Relaxed surfaces of AlGeSe (P-3m1)

Miller indices refer to the conventional cell with roughly a = 3.9 Å, c = 12.0 Å. A slab's termination, or an adsorbate's site, needn't be the most stable one. Unless it was free, the lattice is the bulk crystal's, which may come from another functional.

A (0001) slab (2 Al, 2 Ge and 2 Se atoms), relaxed in r2SCAN+rVV10:
6
Lattice="3.8548 0 0 -1.9274 3.3384 0 0 0 21.8456" pbc="T T F"
Se 0 0 6.96
Al 1.927 1.113 8.032
Ge 1.927 1.113 10.473
Ge 0 2.226 11.373
Al 0 2.226 13.813
Se 0 0 14.886

A (0001) slab (4 Al, 4 Ge and 4 Se atoms), relaxed in r2SCAN+rVV10 with the first 8 atoms held:
12
Lattice="3.8548 0 0 -1.9274 3.3384 0 0 0 33.8252" pbc="T T F"
Ge 1.927 1.113 10.473
Ge 0 2.226 11.373
Al 0 2.226 13.813
Se 0 0 14.886
Se 0 0 18.94
Al 1.927 1.113 20.012
Ge 1.927 1.113 22.452
Ge 0 2.226 23.352
Se 0 0 6.96
Al 1.927 1.113 8.032
Al 0 2.226 25.793
Se 0 0 26.865
